Relaxed structures: Si/Si0.03125Ge0.96875 on Si0.25Ge0.75(001)

Each layer is strained to the substrate's lattice, and an alloy is one quasirandom cell.

A superlattice of the two layers (Ge46Si50), relaxed in r2SCAN:
96
Lattice="7.9139 0 0 0 7.9139 0 0 0 32.95" pbc="T T T"
Si 0 0 0.681
Si 3.957 0 0.679
Si 0 3.957 0.678
Si 3.957 3.957 0.666
Si 1.979 0 1.997
Si 5.935 0 1.997
Si 1.981 3.957 1.992
Si 5.933 3.957 1.992
Si 1.979 1.979 3.321
Si 5.935 1.979 3.321
Si 1.979 5.934 3.321
Si 5.935 5.934 3.321
Si 0 1.979 4.646
Si 3.957 1.979 4.647
Si 0 5.935 4.646
Si 3.957 5.935 4.648
Si 0 0 5.972
Si 3.957 0 5.973
Si 0 3.957 5.973
Si 3.957 3.957 5.973
Si 1.979 0 7.299
Si 5.935 0 7.299
Si 1.978 3.957 7.299
Si 5.935 3.957 7.299
Si 1.979 1.979 8.625
Si 5.935 1.979 8.625
Si 1.979 5.935 8.625
Si 5.935 5.935 8.625
Si 0 1.979 9.949
Si 0 5.935 9.949
Si 3.957 1.98 9.952
Si 3.957 5.934 9.952
Si 0 0 11.273
Si 3.957 0 11.275
Si 0 3.957 11.276
Si 3.957 3.957 11.282
Si 1.978 0 12.599
Si 5.936 0 12.599
Si 1.975 3.957 12.606
Si 5.939 3.957 12.606
Si 1.974 1.974 13.929
Si 5.94 1.974 13.929
Si 1.974 5.94 13.929
Si 5.94 5.94 13.929
Si 3.957 1.977 15.237
Si 3.957 5.937 15.237
Si 0 1.954 15.26
Si 0 5.96 15.26
Si 0 0 16.608
Ge 3.957 0 16.606
Ge 0 3.957 16.606
Ge 3.957 3.957 16.604
Ge 1.95 0 18.009
Ge 5.964 0 18.009
Ge 1.978 3.957 18.033
Ge 5.936 3.957 18.033
Ge 1.974 1.973 19.448
Ge 5.94 1.973 19.448
Ge 1.974 5.941 19.448
Ge 5.94 5.941 19.448
Ge 0 1.978 20.877
Ge 3.957 1.974 20.87
Ge 0 5.936 20.877
Ge 3.957 5.94 20.87
Ge 0 0 22.299
Ge 3.957 0 22.299
Ge 0 3.957 22.299
Ge 3.957 3.957 22.299
Ge 1.978 0 23.721
Ge 5.935 0 23.721
Ge 1.974 3.957 23.727
Ge 5.94 3.957 23.727
Ge 1.974 1.975 25.15
Ge 5.94 1.975 25.15
Ge 1.974 5.939 25.15
Ge 5.94 5.939 25.15
Ge 0 1.951 26.589
Ge 3.957 1.978 26.566
Ge 3.957 5.936 26.566
Ge 0 5.963 26.589
Si 0 0 27.986
Ge 3.957 0 27.988
Ge 0 3.957 27.989
Ge 3.957 3.957 27.99
Ge 1.95 0 29.385
Ge 5.964 0 29.385
Ge 1.977 3.957 29.412
Ge 5.936 3.957 29.412
Ge 1.973 1.972 30.825
Ge 5.941 1.972 30.825
Ge 1.973 5.942 30.825
Ge 5.941 5.942 30.825
Ge 0 1.978 32.261
Ge 3.957 1.971 32.25
Ge 0 5.936 32.261
Ge 3.957 5.943 32.25
